Relaxed structures: Au4Al with Pt on 6 of 16 Au sites and In on 1 of 4 Al sites

The cell and atoms relaxed within their starting symmetry. The learned potential PET-MAD chose the sites of any additives.

The crystal (Al3Au10InPt6), relaxed in r2SCAN:
20
Lattice="6.9275 -0.0171 -0.0488 -0.0171 6.9156 -0.022 -0.0488 -0.0219 6.9313" pbc="T T T"
Au 6.102 4.83 0.237
Pt 0.518 0.52 0.439
Au 1.481 3.173 0.959
Al 5.663 2.039 1.304
Au 3.16 0.861 1.439
Au 3.733 4.517 1.914
Al 1.108 5.766 2.205
Pt 5.536 6.605 2.469
Pt 6.484 3.848 2.847
Pt 0.817 1.403 3.179
Au 4.418 1.928 3.743
Pt 2.851 6.484 3.868
Au 2.04 3.659 4.254
In 4.688 4.694 4.67
Au 0.199 6.104 4.844
Au 6.628 2.524 5.473
Al 2.11 1.283 5.572
Au 4.793 0.232 6.121
Pt 3.888 2.854 6.52
Au 2.398 5.441 6.547
